Relaxed surfaces of Bi3Sb2Se2 (R-3m)

Miller indices refer to the conventional cell with roughly a = 4.2 Å, c = 41.3 Å. A slab's termination, or an adsorbate's site, needn't be the most stable one. Unless it was free, the lattice is the bulk crystal's, which may come from another functional.

A (0001) slab (Bi3Sb2Se2), relaxed in RPBE:
7
Lattice="4.235 0 0 -2.1175 3.6676 0 0 0 25.8292" pbc="T T F"
Se 0 0 7.067
Bi 0 2.445 8.615
Sb 2.117 1.223 10.913
Bi 0 0 12.915
Sb 0 2.445 14.916
Bi 2.117 1.223 17.214
Se 0 0 18.763

A (0001) slab with CO added as an adsorbate (Bi9COSb6Se6), relaxed in RPBE with the first 15 atoms held:
23
Lattice="0 7.3351 0 -6.3524 3.6676 0 0 0 25.8292" pbc="T T F"
Se 0 0 5.817
Se -2.117 3.668 5.817
Se -4.235 7.335 5.817
Bi -4.235 2.445 7.365
Bi 0 2.445 7.365
Bi -2.117 6.113 7.365
Sb -2.117 1.223 9.663
Sb -4.235 4.89 9.663
Sb 0 4.89 9.663
Bi 0 0 11.665
Bi -2.117 3.668 11.665
Bi -4.235 7.335 11.665
Sb -4.235 2.445 13.666
Sb 0 2.445 13.666
Sb -2.117 6.113 13.666
Bi -2.119 1.225 15.959
Bi -4.234 4.893 15.959
Bi 0 4.891 15.958
Se 0 0 17.508
Se -2.118 3.668 17.511
Se -4.235 7.335 17.511
O 0 1.066 21.832
C 0 7.304 22.138

A (0001) slab with CO added as an adsorbate (Bi9COSb6Se6), relaxed in RPBE with the first 15 atoms held:
23
Lattice="0 7.3351 0 -6.3524 3.6676 0 0 0 25.8292" pbc="T T F"
Se 0 0 5.817
Se -2.117 3.668 5.817
Se -4.235 7.335 5.817
Bi -4.235 2.445 7.365
Bi 0 2.445 7.365
Bi -2.117 6.113 7.365
Sb -2.117 1.223 9.663
Sb -4.235 4.89 9.663
Sb 0 4.89 9.663
Bi 0 0 11.665
Bi -2.117 3.668 11.665
Bi -4.235 7.335 11.665
Sb -4.235 2.445 13.666
Sb 0 2.445 13.666
Sb -2.117 6.113 13.666
Bi -4.357 4.961 15.677
Bi -2.117 8.418 15.677
Bi -6.231 8.629 15.678
Se 0 0.001 17.31
Se -4.235 7.337 17.31
Se -2.431 3.805 20.949
C -0.942 2.951 21.095
O -6.283 6.038 21.193

A (0001) slab with CO2H added as an adsorbate (Bi9CHO2Sb6Se6), relaxed in RPBE with the first 15 atoms held:
25
Lattice="0 7.3351 0 -6.3524 3.6676 0 0 0 25.8292" pbc="T T F"
Se 0 0 5.817
Se -2.117 3.668 5.817
Se -4.235 7.335 5.817
Bi -4.235 2.445 7.365
Bi 0 2.445 7.365
Bi -2.117 6.113 7.365
Sb -2.117 1.223 9.663
Sb -4.235 4.89 9.663
Sb 0 4.89 9.663
Bi 0 0 11.665
Bi -2.117 3.668 11.665
Bi -4.235 7.335 11.665
Sb -4.235 2.445 13.666
Sb 0 2.445 13.666
Sb -2.117 6.113 13.666
Bi -2.254 1.332 15.722
Bi -4.138 4.985 15.789
Bi -0.014 4.783 15.858
Se -2.132 3.665 17.405
Se -4.232 7.329 17.41
Se -6.311 3.649 17.58
H -5.572 5.173 19.643
C -5.899 10.622 19.551
O -5.969 9.527 20.031
O -5.565 4.398 20.238
